Relaxed structures from a DFT study of an O vacancy in amorphous In-Ga-Zn oxide (In:Ga:Zn = 3:1:2)

They can include metastable forms and reference structures, such as a clean host or a free molecule. Learned potentials proposed many of the starting structures, and made any amorphous part.

A periodic cell (Ga12In36O95Zn24), relaxed in r2SCAN:
167
Lattice="12.8635 0 0 0 12.8635 0 0 0 12.8635" pbc="T T T"
In 9.909 7.786 0.06
Ga 12.016 9.953 0.148
O 10.127 9.802 0.215
In 3.676 12.244 0.198
O 6.459 1.414 0.281
Zn 3.122 5.785 0.306
Zn 4.149 8.793 0.306
O 6.103 8.841 0.277
In 12.763 4.595 0.415
O 12.047 7.996 0.353
O 10.911 3.33 0.505
O 1.387 3.237 0.712
O 4.398 4.123 0.776
O 1.257 6.329 0.76
O 2.983 10.304 0.834
O 3.492 1.284 0.99
Zn 8.327 1.314 1.137
In 6.363 6.84 1.195
In 6.92 10.657 1.152
O 7.925 3.454 1.266
O 4.253 7.08 1.272
O 8.516 12.036 1.337
In 9.615 4.774 1.398
O 8.514 6.816 1.491
O 0.124 0.623 1.604
O 5.279 11.889 1.575
Zn 11.596 2.021 1.735
O 0.021 10.469 1.727
Zn 1.817 1.808 1.923
O 11.573 5.476 2.022
In 5.42 1.046 2.094
In 12.719 7.302 2.224
Ga 1.769 10.128 2.211
O 9.938 1.119 2.529
Ga 4.441 4.333 2.586
O 7.645 9.394 2.636
O 10.626 8.16 2.814
O 6.085 5.356 2.915
Ga 8.812 7.983 2.955
O 1.753 8.448 2.977
Ga 9.249 12.257 2.964
O 7.206 1.351 3.292
O 4.921 2.718 3.309
In 7.372 3.453 3.31
O 3.107 5.345 3.257
In 3.71 7.409 3.318
In 12.639 12.176 3.279
O 12.096 2.912 3.443
O 1.789 11.54 3.45
O 9.462 4.04 3.469
O 10.751 11.473 3.665
O 2.1 2.098 3.763
Zn 10.967 9.546 4.078
In 11.434 4.962 4.197
O 0.123 6.589 4.162
O 8.034 11.832 4.302
In 10.354 2.091 4.397
O 7.883 7.393 4.414
Zn 7.434 9.971 4.487
Zn 1.72 5.358 4.564
Zn 3.741 1.939 4.697
Ga 0.606 2.331 4.751
O 12.469 0.683 4.931
In 6.521 5.975 5.011
O 4.004 12.786 5.039
Zn 7.445 0.615 5.124
Ga 2.598 11.583 5.094
In 1.118 8.267 5.212
O 9.334 9.632 5.223
O 12.545 9.734 5.171
O 6.861 3.933 5.251
O 0.457 4.195 5.359
O 2.675 6.859 5.502
O 10.362 6.232 5.578
O 9.348 0.875 5.742
O 2.749 9.787 5.654
Zn 9.572 11.615 5.732
In 4.447 8.508 5.836
O 10.736 3.481 5.936
O 6.198 9.61 5.902
In 8.957 7.866 6.236
O 4.298 2.45 6.514
O 1.246 2.022 6.616
O 5.253 6.623 6.575
O 7.909 6.045 6.745
O 1.805 11.986 6.74
Zn 11.684 6.772 6.809
O 6.569 0.829 6.929
In 4.465 0.209 7.043
In 6.311 3.042 7.002
Zn 11.87 9.839 6.982
In 0.031 0.19 7.119
In 9.49 4.765 7.11
O 0.519 7.444 7.141
O 11.162 11.666 7.141
In 12.488 3.586 7.234
Zn 3.24 6.325 7.284
O 8.382 11.406 7.418
Zn 9.85 1.683 7.517
O 10.596 8.405 7.523
O 8.44 3.05 7.777
In 6.689 10.142 7.833
O 3.467 8.348 7.912
In 2.44 10.289 7.891
O 4.527 11.124 7.858
O 11.731 1.738 7.974
In 2.694 2.829 7.958
O 11.391 5.222 8.018
O 7.774 8.382 8.213
In 6.605 6.46 8.293
Ga 7.483 0.152 8.517
O 3.23 4.828 8.452
O 0.378 9.827 8.527
Ga 9.896 11.644 8.521
O 6.183 4.282 8.685
O 3.561 1.013 8.756
O 0.894 3.609 8.909
Ga 0.248 7.996 8.883
O 9.275 0.452 8.994
O 6.604 11.6 9.328
O 9.086 6.039 9.353
In 9.666 8.341 9.437
O 0.302 12.685 9.359
Zn 7.598 3.115 9.563
O 6.759 1.333 9.815
O 1.609 7.148 9.81
Ga 4.785 11.194 9.844
O 5.339 6.568 9.908
O 10.31 10.511 9.899
O 2.852 10.956 9.924
In 12.763 1.998 9.958
Zn 4.584 4.739 10.018
Zn 1.625 5.099 9.964
O 11.641 7.548 9.981
In 3.796 7.947 9.97
Zn 2.148 0.035 10.125
O 10.996 3.345 10.096
Zn 12.389 10.957 10.101
Zn 4.827 1.404 10.18
In 11.111 5.423 10.155
O 5.328 9.443 10.179
O 1.982 1.897 10.751
O 4.865 3.062 11.117
In 8.123 5.833 11.179
O 8.482 8.075 11.238
O 4.779 12.503 11.245
O 8.166 3.631 11.292
O 0.013 5.376 11.326
Zn 6.899 9.276 11.304
O 2.978 5.017 11.376
O 0.26 9.586 11.466
Zn 6.903 0.179 11.577
In 10.054 2.421 11.622
Zn 2.053 10.263 11.632
O 12.056 1.463 11.821
In 0.744 7.416 11.799
O 2.861 8.395 11.777
O 7.466 11.102 11.942
O 8.952 0.764 12.101
O 1.716 12.24 12.139
In 2.999 2.982 12.239
O 9.989 5.797 12.236
In 9.536 11.592 12.182
O 11.69 11.674 12.198
O 6.532 5.617 12.42
Ga 0.08 0.106 12.634
In 6.348 3.499 12.618

A periodic cell (Ga12In36O95Zn24), relaxed in HSE06:
167
Lattice="12.8635 0 0 0 12.8635 0 0 0 12.8635" pbc="T T T"
In 9.903 7.797 0.095
O 10.13 9.802 0.228
Ga 12.015 9.957 0.153
In 3.669 12.25 0.194
O 6.467 1.446 0.281
Zn 3.112 5.78 0.308
Zn 4.142 8.794 0.306
O 6.102 8.851 0.293
In 12.762 4.6 0.401
O 12.045 8.001 0.359
O 10.918 3.333 0.51
O 1.394 3.261 0.7
O 1.244 6.336 0.738
O 4.41 4.125 0.774
O 2.996 10.317 0.848
O 3.49 1.286 0.975
Zn 8.321 1.345 1.166
In 6.354 6.838 1.178
In 6.898 10.664 1.173
O 7.918 3.491 1.271
O 4.258 7.08 1.274
In 9.625 4.778 1.403
O 8.499 12.034 1.374
O 8.484 6.832 1.502
O 0.126 0.627 1.599
O 5.282 11.922 1.562
Zn 11.597 2.022 1.744
O 0.036 10.475 1.719
Zn 1.822 1.831 1.915
O 11.583 5.463 2.023
In 5.418 1.073 2.069
In 12.724 7.288 2.212
Ga 1.773 10.123 2.215
O 9.937 1.12 2.537
Ga 4.447 4.336 2.582
O 7.616 9.408 2.655
O 10.595 8.157 2.796
O 6.081 5.36 2.925
Ga 8.783 7.997 2.962
O 1.756 8.44 2.969
Ga 9.264 12.262 2.981
O 3.109 5.343 3.246
O 7.199 1.381 3.283
O 4.907 2.714 3.297
In 7.368 3.475 3.307
In 3.701 7.397 3.316
In 12.651 12.184 3.267
O 12.084 2.904 3.456
O 9.459 4.038 3.466
O 1.778 11.518 3.468
O 10.772 11.469 3.643
O 2.093 2.117 3.759
O 0.127 6.579 4.138
Zn 10.964 9.537 4.065
In 11.451 4.959 4.194
O 8.05 11.844 4.312
In 10.331 2.117 4.384
O 7.875 7.392 4.428
Zn 7.428 9.988 4.506
Zn 1.72 5.349 4.561
Zn 3.734 1.929 4.692
Ga 0.601 2.321 4.752
O 12.503 0.663 4.926
In 6.522 5.98 5.016
Zn 7.458 0.629 5.118
Ga 2.581 11.57 5.112
O 3.975 12.783 5.072
O 6.862 3.945 5.249
In 1.12 8.24 5.217
O 9.328 9.618 5.215
O 12.532 9.669 5.176
O 0.449 4.184 5.36
O 2.664 6.839 5.508
O 10.366 6.21 5.562
O 9.358 0.888 5.722
O 2.748 9.775 5.663
Zn 9.579 11.608 5.732
In 4.448 8.511 5.806
O 10.741 3.469 5.93
O 6.173 9.635 5.912
In 8.966 7.855 6.23
O 4.307 2.455 6.507
O 1.245 2.021 6.617
O 5.267 6.643 6.563
O 1.77 11.955 6.744
O 7.923 6.045 6.759
Zn 11.663 6.755 6.829
O 6.569 0.841 6.933
In 6.31 3.052 6.994
Zn 11.873 9.822 6.986
In 0.027 0.186 7.115
In 4.476 0.219 7.052
In 9.488 4.745 7.065
O 0.509 7.416 7.136
O 11.164 11.657 7.128
In 12.488 3.572 7.232
Zn 3.255 6.339 7.292
O 8.378 11.4 7.407
Zn 9.852 1.677 7.511
O 10.582 8.381 7.514
O 8.442 3.053 7.767
In 6.703 10.139 7.827
In 2.693 2.83 7.936
O 3.471 8.357 7.922
In 2.452 10.288 7.891
O 4.52 11.147 7.869
O 11.738 1.733 7.971
O 11.367 5.186 8.006
O 7.767 8.377 8.213
In 6.598 6.467 8.283
O 3.225 4.811 8.434
Ga 7.48 0.147 8.518
O 0.4 9.802 8.512
Ga 9.893 11.628 8.504
O 3.57 1.04 8.745
O 6.193 4.286 8.666
O 0.895 3.594 8.904
Ga 0.269 7.978 8.87
O 9.272 0.432 8.973
O 6.606 11.587 9.314
O 9.115 6.057 9.397
In 9.678 8.324 9.438
O 0.296 12.681 9.356
Zn 7.596 3.118 9.558
O 6.768 1.324 9.823
O 1.613 7.142 9.82
O 10.349 10.463 9.825
Ga 4.787 11.192 9.845
O 5.31 6.572 9.865
O 2.853 10.954 9.921
In 12.769 1.99 9.956
Zn 4.575 4.74 10.002
Zn 1.625 5.091 9.964
O 11.657 7.529 9.952
In 3.803 7.969 9.973
Zn 2.14 0.029 10.126
O 11.012 3.343 10.118
In 11.117 5.415 10.131
Zn 12.381 10.927 10.067
Zn 4.831 1.406 10.184
O 5.328 9.452 10.212
O 1.98 1.885 10.764
O 4.871 3.069 11.117
In 8.16 5.838 11.207
O 8.505 8.084 11.249
O 4.77 12.502 11.243
O 8.175 3.64 11.288
O 12.858 5.384 11.325
Zn 6.918 9.293 11.325
O 2.971 5 11.378
O 0.247 9.587 11.469
Zn 6.913 0.192 11.591
In 10.071 2.428 11.636
Zn 2.045 10.261 11.626
O 12.061 1.455 11.81
In 0.724 7.419 11.788
O 2.859 8.401 11.77
O 7.482 11.123 11.974
O 8.974 0.788 12.147
O 1.712 12.23 12.148
In 3 2.983 12.228
O 11.665 11.681 12.231
O 9.987 5.811 12.289
In 9.529 11.625 12.301
O 6.543 5.63 12.403
Ga 0.075 0.1 12.631
In 6.354 3.519 12.607
